Relaxed structures from a DFT study of an O vacancy near the interface of Al2O3 on GaN(0001)

They can include metastable forms and reference structures, such as a clean host or a free molecule. Learned potentials proposed many of the starting structures, and made any amorphous part.

A periodic cell (Al52Ga75H4N75O78), relaxed in r2SCAN:
284
Lattice="11.4785 0 0 -0.4415 11.47 0 -0.3313 -0.3754 23.6772" pbc="T T T"
N 2.559 4.005 0.046
N 7.877 5.494 0.041
N 0.808 10.1 0.018
N 8.764 2.459 0.124
N 5.629 3.239 0.09
N 10.972 4.785 0.105
N 6.981 8.554 0.148
N 6.559 0.175 0.24
N 0.358 1.691 0.184
N 4.762 6.269 0.162
N 1.702 7.068 0.238
N 3.922 9.378 0.176
N 10.062 7.836 0.281
N 9.17 10.889 0.282
Ga 5.176 1.462 0.719
Ga 2.178 2.203 0.689
Ga 7.413 3.749 0.733
Ga 2.56 10.643 0.718
Ga 10.503 3.013 0.768
Ga 4.315 4.492 0.778
Ga 1.244 5.244 0.777
Ga 9.6 6.007 0.793
Ga 6.572 6.752 0.77
Ga 3.497 7.585 0.809
Ga 0.36 8.365 0.817
Ga 5.687 9.826 0.823
Ga 10.982 11.341 0.79
Ga 8.322 0.731 0.858
Ga 8.702 9.082 0.882
N 5.2 1.441 2.686
N 2.13 2.208 2.662
N 10.521 2.976 2.72
N 7.42 3.734 2.705
N 4.319 4.498 2.727
N 1.245 5.266 2.725
N 9.63 6.019 2.746
N 6.545 6.789 2.73
N 3.452 7.57 2.746
N 2.555 10.633 2.69
N 10.969 11.38 2.733
N 8.304 0.695 2.783
N 0.37 8.336 2.754
N 8.738 9.093 2.804
N 5.664 9.858 2.76
Ga 3.44 0.939 3.348
Ga 5.655 3.221 3.344
Ga 6.526 0.183 3.378
Ga 0.371 1.701 3.355
Ga 8.751 2.484 3.384
Ga 2.557 3.981 3.363
Ga 10.96 4.755 3.382
Ga 7.86 5.511 3.371
Ga 4.776 6.285 3.363
Ga 1.687 7.048 3.383
Ga 10.077 7.807 3.384
Ga 6.971 8.571 3.405
Ga 3.881 9.365 3.364
Ga 0.812 10.117 3.392
Ga 9.197 10.885 3.398
N 6.529 0.183 5.322
N 3.432 0.939 5.303
N 0.359 1.695 5.313
N 8.754 2.471 5.334
N 5.653 3.227 5.299
N 2.548 3.985 5.318
N 10.954 4.751 5.336
N 7.86 5.521 5.318
N 4.769 6.294 5.313
N 1.675 7.043 5.332
N 10.075 7.809 5.334
N 6.977 8.589 5.346
N 3.875 9.36 5.316
N 0.796 10.107 5.337
N 9.197 10.882 5.344
Ga 4.323 4.503 5.928
Ga -0.075 -0.083 5.99
Ga 8.301 0.681 5.966
Ga 5.195 1.449 5.952
Ga 2.113 2.203 5.977
Ga 10.523 2.965 5.981
Ga 7.418 3.74 5.956
Ga 1.234 5.264 5.988
Ga 9.624 6.027 5.967
Ga 6.54 6.798 5.955
Ga 3.44 7.571 5.951
Ga 0.356 8.323 5.983
Ga 8.757 9.091 5.973
Ga 5.643 9.869 5.96
Ga 2.554 10.63 5.975
N -0.066 -0.094 7.945
N 8.299 0.669 7.915
N 5.18 1.452 7.896
N 2.102 2.202 7.935
N 10.525 2.952 7.941
N 7.419 3.741 7.902
N 4.316 4.514 7.87
N 9.614 6.023 7.915
N 6.545 6.815 7.897
N 3.431 7.576 7.9
N 0.354 8.314 7.936
N 8.771 9.089 7.921
N 5.636 9.881 7.905
N 2.54 10.631 7.921
N 1.222 5.262 7.957
Ga 8.741 2.453 8.541
Ga 5.638 3.237 8.505
Ga 2.575 3.98 8.546
Ga 4.772 6.301 8.492
Ga 6.984 8.618 8.516
Ga 3.868 9.365 8.543
Ga 6.516 0.203 8.553
Ga 3.427 0.933 8.586
Ga 0.355 1.67 8.632
Ga 10.91 4.749 8.58
Ga 7.849 5.53 8.558
Ga 1.681 7.058 8.576
Ga 10.073 7.789 8.586
Ga 0.798 10.084 8.611
Ga 9.201 10.879 8.575
N 5.628 3.26 10.429
N 4.78 6.321 10.415
N 6.99 8.668 10.446
N 6.488 0.249 10.497
N 3.399 0.93 10.54
N 8.735 2.454 10.477
N 2.598 3.978 10.506
N 7.816 5.537 10.517
N 10.074 7.756 10.539
N 3.854 9.379 10.483
N 9.22 10.885 10.518
N 0.346 1.638 10.627
N 10.875 4.745 10.552
N 1.697 7.033 10.559
N 0.807 10.022 10.573
Ga 7.388 3.724 11.049
Ga 1.222 5.22 11.004
Ga 10.47 2.929 11.139
Ga 4.372 4.559 11.077
Ga 6.512 6.871 11.067
Ga 3.488 7.59 11.088
Ga 8.775 9.111 11.092
Ga 5.635 9.925 11.062
Ga 8.281 0.667 11.169
Ga 5.152 1.523 11.165
Ga 2.124 2.217 11.211
Ga 2.539 10.619 11.213
Ga 9.536 6.023 11.274
Ga 0.341 8.244 11.257
Ga -0.511 11.27 11.292
H 8.315 0.597 12.699
O 1.087 5.04 12.835
O 6.575 7.384 12.831
O 4.806 1.928 12.935
O 7.297 3.39 12.872
O 4.731 4.771 12.931
O 3.869 7.512 12.89
O 9.064 8.961 12.922
O 5.337 9.997 12.879
O 1.824 2.471 13.047
O 10.368 3.013 13.071
O 9.031 6.136 13.129
O -0.253 10.693 13.077
O 2.55 10.855 13.1
O 0.223 7.865 13.166
Al 8.13 7.67 13.663
Al 5.579 3.307 13.751
Al 0.479 3.6 13.782
Al 5.291 8.378 13.807
Al 8.698 2.909 13.88
Al 4.004 6.075 13.925
Al 0.822 6.386 13.939
Al 4.164 10.888 13.933
Al 10.558 9.206 14.071
Al 1.105 11.169 14.302
Al 2.791 2.423 14.555
O 8.593 1.323 14.711
O -0.309 5.242 14.822
O 2.406 6.209 14.771
Al 9.331 5.738 14.908
O 6.957 8.618 14.854
O 5.473 0.482 15.03
O 4.095 3.575 15.028
O 4.241 9.416 14.97
O 0.344 0.823 15.095
O 5.074 6.859 15.057
O 9.657 7.627 15.105
O 2.974 0.777 15.249
O 6.637 2.982 15.222
O 8.971 4.013 15.185
O 0.694 9.668 15.246
O 9.42 10.246 15.211
Al 10.086 0.511 15.328
O 1.307 3.172 15.358
Al 6.978 1.178 15.585
O 7.53 5.948 15.62
Al 7.946 9.637 15.948
Al 6.493 7.309 16.122
Al 7.453 4.229 16.279
Al 4.435 0.856 16.523
Al 2.384 6.503 16.52
O 7.225 11.094 16.546
Al 0.564 1.949 16.594
Al -0.179 5.04 16.626
Al 4.054 9.155 16.659
O 10.247 1.461 16.792
Al 4.32 3.959 16.76
O 2.553 8.232 16.849
O 0.719 6.465 16.927
Al 0.969 9.168 16.908
O 9.712 5.818 16.97
Al 9.628 7.608 17.022
O 7.97 8.262 17.082
O 6.119 1.446 17.214
O 5.917 4.564 17.331
O 5.318 8.053 17.344
O 3.788 2.371 17.36
O 3.212 5.236 17.423
O -0.029 3.538 17.517
O 10.768 8.909 17.455
O 3.949 10.751 17.457
O 8.482 3.817 17.778
O 1.363 1.263 17.994
Al 9.542 2.455 18.028
Al 7.133 0.371 18.069
O 1.566 9.874 18.503
Al 9.046 5.348 18.707
O 8.476 1.184 18.771
O 9.697 7.213 19.017
Al 3.623 2.468 19.144
Al 5.08 7.676 19.062
Al 10.257 9.286 19.146
Al 1.509 0.011 19.185
Al 5.846 4.565 19.18
O 5.891 10.8 19.241
O 8.664 10.12 19.338
Al 4.073 10.662 19.34
Al 0.329 3.428 19.369
O 2.184 3.626 19.405
Al 2.939 5.32 19.354
O 3.751 8.81 19.424
O -0.638 10.987 19.4
O 10.555 2.179 19.501
O 10.704 4.934 19.471
O 4.659 6.017 19.454
O 1.679 6.636 19.455
O 3.426 0.677 19.604
Al 1.946 8.442 19.648
Al 9.852 0.489 19.681
O 7.503 5.188 19.718
Al -0.186 6.65 19.808
O 6.504 8.101 19.937
Al 7.098 9.701 19.865
O 0.122 8.488 20.084
O 1.617 -0.243 21.134
O 0.548 3.592 21.309
O 3.03 5.178 21.299
O 3.998 10.629 21.305
O 9.318 0.626 21.419
O 6.734 2.067 21.393
O 3.566 2.366 21.494
O 2.049 8.668 21.465
Al 3.215 0.479 21.632
O 8.964 3.847 21.579
O 5.783 4.718 21.577
Al 7.603 5.122 21.631
O 10.797 6.311 21.556
O 7.238 9.766 21.637
O 8.026 6.911 21.724
O 4.844 7.648 21.749
O 10.023 9.26 21.726
Al 0.487 9.618 21.739
Al 2.259 3.665 21.819
Al 8.371 2.128 21.913
Al 5.334 2.936 21.861
Al 10.619 4.509 21.888
Al 6.643 8.071 21.883
Al 4.476 5.907 21.968
Al 3.678 9.013 21.994
Al 9.641 7.519 22.13
Al 8.766 10.473 22.142
H 0.006 1.298 22.839
H 6.256 -0.223 22.895
H 1.37 6.722 22.895
N 3.126 0.539 23.621

A periodic cell (Al52Ga75H4N75O78, charge +2), relaxed in HSE06:
284
Lattice="11.4785 0 0 -0.4415 11.47 0 -0.3313 -0.3754 23.6772" pbc="T T T"
N 0.792 10.121 0.046
N 2.557 4.042 0.063
N 10.971 4.816 0.142
N 7.87 5.512 0.073
N 0.352 1.717 0.209
N 8.755 2.468 0.156
N 5.631 3.253 0.192
N 4.743 6.29 0.19
N 6.961 8.58 0.157
N 3.908 9.406 0.17
N 6.547 0.196 0.269
N 1.69 7.098 0.26
N 10.045 7.859 0.315
N 9.159 10.913 0.312
Ga 2.17 2.233 0.715
Ga 2.547 10.665 0.738
Ga 5.166 1.47 0.771
Ga 10.494 3.036 0.792
Ga 7.424 3.771 0.785
Ga 4.309 4.518 0.828
Ga 1.241 5.276 0.807
Ga 9.587 6.031 0.826
Ga 6.566 6.773 0.788
Ga 3.485 7.616 0.827
Ga 0.345 8.387 0.848
Ga 5.671 9.848 0.84
Ga 10.972 11.367 0.822
Ga 8.308 0.75 0.896
Ga 8.683 9.106 0.909
N 5.197 1.456 2.727
N 2.132 2.233 2.683
N 10.519 2.999 2.742
N 7.425 3.755 2.748
N 1.247 5.29 2.749
N 6.543 6.812 2.748
N 2.552 10.654 2.706
N 8.3 0.714 2.816
N 4.318 4.521 2.764
N 9.628 6.043 2.772
N 3.45 7.597 2.764
N 0.366 8.36 2.78
N 8.73 9.115 2.826
N 5.657 9.878 2.775
N 10.966 11.401 2.758
Ga 6.525 0.196 3.407
Ga 3.437 0.957 3.372
Ga 0.371 1.723 3.37
Ga 8.754 2.501 3.412
Ga 5.656 3.24 3.368
Ga 2.556 4.004 3.387
Ga 10.959 4.779 3.397
Ga 7.86 5.537 3.393
Ga 4.775 6.312 3.381
Ga 1.686 7.074 3.401
Ga 10.072 7.832 3.404
Ga 6.965 8.594 3.423
Ga 3.879 9.389 3.385
Ga 0.811 10.139 3.412
Ga 9.194 10.904 3.42
N 3.44 0.955 5.327
N 0.367 1.713 5.328
N 5.66 3.243 5.325
N 2.556 4.005 5.34
N 7.867 5.545 5.34
N 4.775 6.318 5.331
N 3.883 9.382 5.338
N 6.534 0.195 5.352
N 8.76 2.485 5.363
N 10.96 4.775 5.35
N 1.68 7.068 5.35
N 10.078 7.834 5.353
N 6.979 8.613 5.366
N 0.804 10.13 5.358
N 9.201 10.899 5.366
Ga 4.333 4.526 5.934
Ga -0.073 -0.065 5.997
Ga 8.306 0.692 5.983
Ga 5.204 1.463 5.965
Ga 2.121 2.221 5.98
Ga 10.535 2.988 5.98
Ga 7.427 3.763 5.961
Ga 1.242 5.287 5.989
Ga 9.632 6.052 5.976
Ga 6.547 6.823 5.964
Ga 3.446 7.594 5.958
Ga 0.359 8.346 5.992
Ga 8.759 9.111 5.988
Ga 5.648 9.884 5.988
Ga 2.562 10.647 5.991
N 8.306 0.675 7.941
N 5.198 1.462 7.921
N 2.12 2.217 7.942
N 10.548 2.977 7.94
N 7.438 3.765 7.915
N 4.339 4.534 7.882
N 9.632 6.051 7.93
N 6.56 6.839 7.907
N 3.444 7.596 7.909
N 0.361 8.338 7.95
N 8.776 9.108 7.941
N 5.648 9.891 7.946
N 2.558 10.646 7.947
N -0.063 -0.079 7.958
N 1.24 5.283 7.961
Ga 8.766 2.466 8.504
Ga 5.658 3.252 8.489
Ga 2.593 4 8.523
Ga 7.865 5.563 8.549
Ga 4.79 6.329 8.485
Ga 7 8.627 8.543
Ga 6.527 0.208 8.576
Ga 3.441 0.951 8.579
Ga 0.37 1.686 8.605
Ga 10.929 4.777 8.566
Ga 1.694 7.081 8.561
Ga 10.08 7.82 8.596
Ga 3.879 9.372 8.566
Ga 0.809 10.108 8.606
Ga 9.211 10.885 8.593
N 8.779 2.463 10.436
N 5.668 3.264 10.432
N 4.809 6.349 10.41
N 2.633 3.996 10.489
N 10.908 4.775 10.549
N 7.841 5.568 10.518
N 1.709 7.056 10.543
N 7.013 8.663 10.487
N 3.865 9.37 10.525
N 6.492 0.245 10.56
N 3.416 0.959 10.559
N 0.37 1.651 10.607
N 10.086 7.798 10.561
N 0.83 10.058 10.576
N 9.23 10.883 10.554
Ga 7.453 3.744 10.958
Ga 4.41 4.586 11.024
Ga 1.258 5.245 10.97
Ga 8.312 0.696 11.145
Ga 5.157 1.545 11.122
Ga 10.509 2.955 11.08
Ga 6.527 6.878 11.105
Ga 3.49 7.565 11.11
Ga 5.652 9.895 11.087
Ga 2.116 2.253 11.162
Ga 0.367 8.279 11.216
Ga 8.778 9.114 11.164
Ga 2.561 10.636 11.198
Ga -0.052 -0.175 11.28
Ga 9.568 6.055 11.257
H 8.375 0.719 12.685
O 7.44 3.374 12.791
O 1.267 5.062 12.81
O 4.898 4.808 12.852
O 3.79 7.309 12.927
O 6.549 7.376 12.908
O 5.358 9.811 12.915
O 4.764 2.122 12.968
O 10.48 2.994 13.007
O 8.99 8.944 13.034
O 1.893 2.491 13.072
O 9.083 6.173 13.103
O 0.268 7.947 13.138
O -0.224 10.753 13.088
O 2.629 10.929 13.101
Al 5.823 3.449 13.586
Al 0.558 3.644 13.744
Al 8.094 7.555 13.75
Al 8.84 2.85 13.775
Al 0.87 6.441 13.848
Al 5.146 8.156 13.807
Al 4.213 10.703 13.929
Al 3.939 5.819 14.015
Al 10.596 9.211 14.036
Al 3.337 2.328 14.079
Al 1.592 -0.173 14.267
O -0.32 5.359 14.623
O 8.634 1.305 14.686
O 2.351 6.248 14.829
O 5.524 0.404 14.909
O 3.941 3.855 14.912
Al 9.38 5.682 14.858
O 4.232 9.284 14.977
O 0.406 0.936 15.106
O 6.603 2.969 15.122
O 9.057 3.918 15.11
O 5.035 6.716 15.094
O 3.076 0.957 15.191
O 9.825 7.701 15.197
O 7.157 8.393 15.196
O 9.55 10.327 15.181
Al 10.162 0.586 15.315
O 7.554 5.853 15.265
O 0.882 9.844 15.255
Al 6.993 1.183 15.491
O 0.903 3.444 15.494
Al 8.013 9.786 15.66
Al 7.503 4.203 16.139
Al 6.452 6.984 16.212
Al 4.495 0.86 16.424
Al -0.094 4.772 16.368
Al 2.291 6.555 16.549
O 7.245 11.051 16.485
Al 0.48 2.032 16.585
Al 4.222 4.036 16.655
Al 4.063 9.14 16.679
O 10.242 1.458 16.822
O 9.791 5.676 16.766
O 0.59 6.403 16.858
Al 10.463 7.336 16.883
O 2.517 8.26 16.91
Al 1.118 9.422 16.911
O 6.141 1.403 17.096
O 5.841 4.492 17.16
O 3.847 2.427 17.296
O 5.327 8.105 17.331
O 3.126 5.26 17.417
O -0.518 8.98 17.368
O 3.892 10.785 17.392
O -0.14 3.509 17.637
O 8.398 3.84 17.695
O 7.311 6.479 17.74
Al 7.144 0.354 18.011
O 1.394 1.286 17.997
Al 9.538 2.541 18.037
Al 8.917 5.561 18.463
Al 2.796 2.148 18.624
O 1.613 9.966 18.57
O 8.461 1.203 18.722
Al 6.321 5.331 18.666
O 9.839 7.29 18.727
Al 5.064 7.751 19.047
Al 10.231 9.262 19.004
O 8.596 10.032 19.171
O 5.841 10.83 19.192
Al 1.422 -0.028 19.318
O 2.127 3.647 19.302
Al 2.925 5.36 19.328
O 4.733 6.013 19.288
Al 3.996 10.696 19.321
O 10.76 10.999 19.323
O 1.654 6.665 19.413
O 3.714 8.834 19.407
Al 0.181 3.58 19.453
O 10.593 5.034 19.455
O 3.278 0.704 19.577
O 10.527 2.203 19.551
Al 9.808 0.536 19.671
Al 1.907 8.467 19.659
O 7.632 5.155 19.812
Al -0.228 6.676 19.812
Al 7.062 9.758 19.883
O 6.452 8.164 19.972
O 0.076 8.525 20.052
O 1.54 -0.202 21.178
O 3.082 5.176 21.206
O 0.567 3.729 21.3
O 3.917 10.667 21.258
O 9.266 0.618 21.397
O 6.701 2.093 21.426
O 2.005 8.697 21.461
O 3.601 2.407 21.551
O 5.755 4.697 21.634
Al 7.588 5.1 21.647
O 10.754 6.367 21.557
O 7.235 9.8 21.639
Al 3.186 0.542 21.674
O 8.974 3.835 21.655
O 7.994 6.934 21.74
O 4.801 7.646 21.736
Al 2.294 3.699 21.848
O 10.004 9.281 21.754
Al 0.439 9.626 21.785
Al 8.343 2.142 21.947
Al 10.59 4.565 21.942
Al 6.618 8.095 21.898
Al 5.34 2.95 22.005
Al 4.487 5.896 22.011
Al 3.643 9.036 21.99
Al 9.596 7.548 22.177
Al 8.754 10.493 22.181
H 6.252 -0.187 22.927
H 0 1.313 22.868
H 1.347 6.757 22.92
N 3.114 0.565 23.645

A periodic cell (Al52Ga75H4N75O78, charge +1, net moment 1 μB), relaxed in HSE06:
284
Lattice="11.4785 0 0 -0.4415 11.47 0 -0.3313 -0.3754 23.6772" pbc="T T T"
N 7.869 5.492 0.049
N 0.797 10.089 0.035
N 8.755 2.458 0.135
N 5.626 3.239 0.119
N 2.55 4.003 0.059
N 10.968 4.78 0.135
N 0.348 1.688 0.199
N 4.751 6.263 0.156
N 6.965 8.557 0.158
N 3.914 9.379 0.174
N 6.546 0.177 0.252
N 1.693 7.065 0.251
N 10.051 7.834 0.295
N 9.161 10.892 0.283
Ga 5.162 1.456 0.738
Ga 2.166 2.2 0.711
Ga 2.548 10.636 0.734
Ga 10.494 3.005 0.791
Ga 7.41 3.748 0.755
Ga 4.307 4.491 0.796
Ga 1.242 5.245 0.801
Ga 9.59 6.01 0.813
Ga 6.561 6.754 0.777
Ga 3.489 7.586 0.813
Ga 0.349 8.358 0.838
Ga 5.674 9.829 0.837
Ga 10.971 11.337 0.805
Ga 8.31 0.729 0.871
Ga 8.69 9.086 0.891
N 5.189 1.44 2.697
N 2.122 2.208 2.675
N 10.512 2.975 2.734
N 7.413 3.734 2.718
N 4.311 4.498 2.736
N 1.239 5.265 2.74
N 6.536 6.788 2.733
N 3.446 7.57 2.748
N 2.546 10.63 2.699
N 10.96 11.377 2.743
N 8.295 0.695 2.791
N 9.62 6.019 2.757
N 0.361 8.334 2.768
N 8.728 9.094 2.81
N 5.654 9.858 2.768
Ga 6.518 0.182 3.389
Ga 3.431 0.936 3.361
Ga 0.362 1.698 3.368
Ga 8.742 2.482 3.398
Ga 5.646 3.22 3.354
Ga 2.551 3.98 3.378
Ga 10.951 4.755 3.394
Ga 7.851 5.512 3.383
Ga 4.769 6.285 3.372
Ga 1.681 7.048 3.394
Ga 10.066 7.808 3.396
Ga 6.962 8.571 3.412
Ga 3.872 9.364 3.375
Ga 0.803 10.115 3.403
Ga 9.187 10.885 3.409
N 6.522 0.183 5.33
N 3.425 0.938 5.312
N 0.352 1.694 5.321
N 8.745 2.47 5.344
N 5.646 3.227 5.306
N 2.543 3.985 5.328
N 10.947 4.752 5.343
N 7.852 5.522 5.325
N 4.762 6.295 5.318
N 1.669 7.044 5.339
N 10.066 7.81 5.342
N 3.869 9.36 5.324
N 0.789 10.108 5.343
N 6.968 8.59 5.351
N 9.188 10.883 5.352
Ga 4.318 4.504 5.935
Ga -0.084 -0.084 5.994
Ga 8.292 0.681 5.976
Ga 5.189 1.449 5.958
Ga 2.106 2.202 5.983
Ga 10.515 2.966 5.985
Ga 7.409 3.741 5.963
Ga 1.228 5.265 5.991
Ga 9.616 6.027 5.972
Ga 6.533 6.8 5.96
Ga 3.434 7.571 5.956
Ga 0.349 8.323 5.987
Ga 8.748 9.093 5.978
Ga 5.636 9.871 5.968
Ga 2.546 10.63 5.98
N -0.075 -0.095 7.947
N 8.29 0.671 7.925
N 5.174 1.454 7.901
N 2.097 2.202 7.94
N 10.519 2.955 7.941
N 7.411 3.742 7.909
N 4.314 4.515 7.875
N 9.608 6.023 7.918
N 6.54 6.818 7.9
N 3.426 7.577 7.902
N 0.349 8.315 7.938
N 8.764 9.092 7.925
N 5.631 9.886 7.913
N 2.533 10.631 7.925
N 1.218 5.264 7.958
Ga 8.737 2.456 8.54
Ga 5.632 3.236 8.511
Ga 2.571 3.983 8.539
Ga 4.767 6.304 8.49
Ga 6.978 8.62 8.516
Ga 3.863 9.366 8.541
Ga 6.507 0.208 8.565
Ga 3.424 0.932 8.582
Ga 0.346 1.669 8.623
Ga 10.906 4.751 8.575
Ga 7.843 5.532 8.556
Ga 1.678 7.059 8.573
Ga 10.067 7.792 8.58
Ga 0.79 10.085 8.61
Ga 9.194 10.881 8.577
N 5.624 3.258 10.441
N 4.779 6.325 10.413
N 6.986 8.672 10.448
N 6.474 0.263 10.517
N 3.395 0.927 10.539
N 8.736 2.462 10.477
N 2.597 3.983 10.497
N 10.875 4.748 10.548
N 7.811 5.537 10.517
N 10.069 7.758 10.533
N 3.85 9.38 10.48
N 9.214 10.889 10.523
N 0.336 1.636 10.615
N 1.698 7.033 10.557
N 0.801 10.022 10.574
Ga 7.387 3.725 11.044
Ga 1.221 5.222 10.995
Ga 10.472 2.933 11.13
Ga 4.37 4.564 11.068
Ga 6.51 6.875 11.061
Ga 3.489 7.593 11.082
Ga 8.772 9.113 11.084
Ga 5.628 9.928 11.054
Ga 8.277 0.678 11.165
Ga 5.126 1.536 11.183
Ga 2.113 2.217 11.171
Ga 0.338 8.24 11.243
Ga 2.534 10.615 11.203
Ga 9.535 6.026 11.255
Ga -0.513 11.271 11.287
H 8.325 0.636 12.703
O 1.097 5.031 12.829
O 6.582 7.383 12.83
O 7.306 3.373 12.871
O 4.763 4.792 12.918
O 3.885 7.52 12.886
O 9.073 8.962 12.914
O 5.332 9.993 12.871
O 4.716 1.999 12.964
O 1.835 2.45 13.007
O 10.399 3.014 13.072
O 9.038 6.141 13.119
O -0.245 10.698 13.085
O 2.555 10.838 13.097
O 0.227 7.853 13.153
Al 8.139 7.673 13.647
Al 5.605 3.34 13.745
Al 0.532 3.575 13.756
Al 5.303 8.385 13.795
Al 8.73 2.916 13.867
Al 4.034 6.084 13.908
Al 0.841 6.381 13.925
Al 4.165 10.872 13.93
Al 10.569 9.2 14.051
Al 1.12 11.123 14.301
Al 2.91 2.388 14.434
O 8.642 1.339 14.719
O 2.433 6.199 14.747
O -0.282 5.259 14.836
O 6.966 8.625 14.84
Al 9.355 5.747 14.879
O 5.543 0.477 14.971
O 4.133 3.604 15.016
O 4.267 9.424 14.975
O 0.393 0.778 15.148
O 5.082 6.863 15.066
O 9.651 7.631 15.088
O 3.053 0.762 15.221
O 6.66 2.996 15.223
O 8.983 4.033 15.168
O 0.701 9.614 15.236
O 9.437 10.25 15.204
Al 10.121 0.505 15.336
O 1.382 3.129 15.309
Al 7.026 1.187 15.558
O 7.55 5.965 15.64
Al 7.956 9.647 15.919
Al 6.505 7.33 16.111
Al 7.485 4.246 16.262
Al 4.519 0.837 16.453
Al 0.571 2.006 16.531
Al 2.44 6.508 16.483
O 7.256 11.105 16.532
Al -0.144 5.119 16.633
Al 4.359 3.979 16.734
Al 4.078 9.168 16.659
O 10.291 1.518 16.777
O 2.611 8.22 16.837
O 0.755 6.575 16.866
Al 0.956 9.023 16.876
O 9.743 5.856 16.983
Al 9.609 7.635 16.974
O 7.966 8.287 17.067
O 6.146 1.44 17.173
O 3.846 2.372 17.299
O 5.939 4.574 17.341
O 5.338 8.071 17.35
O 3.212 5.215 17.415
O 10.745 8.904 17.446
O 0.066 3.597 17.493
O 3.964 10.773 17.45
O 8.505 3.854 17.776
Al 7.134 0.361 18.048
O 1.425 1.289 18.017
Al 9.519 2.46 18.017
O 1.538 9.808 18.467
O 8.479 1.185 18.743
Al 2.856 2.118 18.668
Al 9.072 5.403 18.696
O 9.691 7.255 19.042
Al 5.072 7.705 19.062
Al 10.218 9.251 19.138
Al 1.473 -0.121 19.22
Al 5.966 4.714 19.162
O 5.879 10.82 19.24
O 2.14 3.611 19.326
Al 2.933 5.311 19.337
Al 4.059 10.669 19.337
O -0.673 10.988 19.326
Al 0.268 3.512 19.385
O 10.702 4.986 19.44
O 4.663 6.025 19.415
O 3.738 8.824 19.42
O 8.646 10.13 19.369
O 10.566 2.197 19.462
O 1.665 6.625 19.454
O 3.291 0.614 19.564
Al 9.834 0.493 19.676
O 7.568 5.264 19.727
Al 1.94 8.429 19.655
Al -0.202 6.68 19.84
Al 7.076 9.722 19.89
O 6.486 8.122 19.951
O 0.114 8.501 20.1
O 1.574 -0.277 21.142
O 3.061 5.126 21.247
O 0.561 3.645 21.292
O 3.959 10.648 21.283
O 9.312 0.639 21.411
O 6.729 2.095 21.388
O 3.576 2.345 21.535
O 5.786 4.711 21.547
O 2.044 8.654 21.467
O 8.974 3.853 21.59
O 10.773 6.31 21.57
Al 3.18 0.487 21.66
Al 7.611 5.128 21.673
O 8.006 6.922 21.747
O 4.825 7.642 21.742
O 10.01 9.259 21.736
O 7.218 9.779 21.655
Al 2.282 3.642 21.845
Al 0.474 9.587 21.772
Al 8.359 2.138 21.931
Al 5.325 2.921 21.91
Al 10.621 4.517 21.942
Al 6.626 8.08 21.903
Al 4.474 5.895 21.968
Al 3.666 9.021 21.995
Al 8.757 10.48 22.144
Al 9.619 7.524 22.15
H 6.248 -0.224 22.91
H -0.009 1.291 22.858
H 1.353 6.72 22.911
N 3.106 0.533 23.636
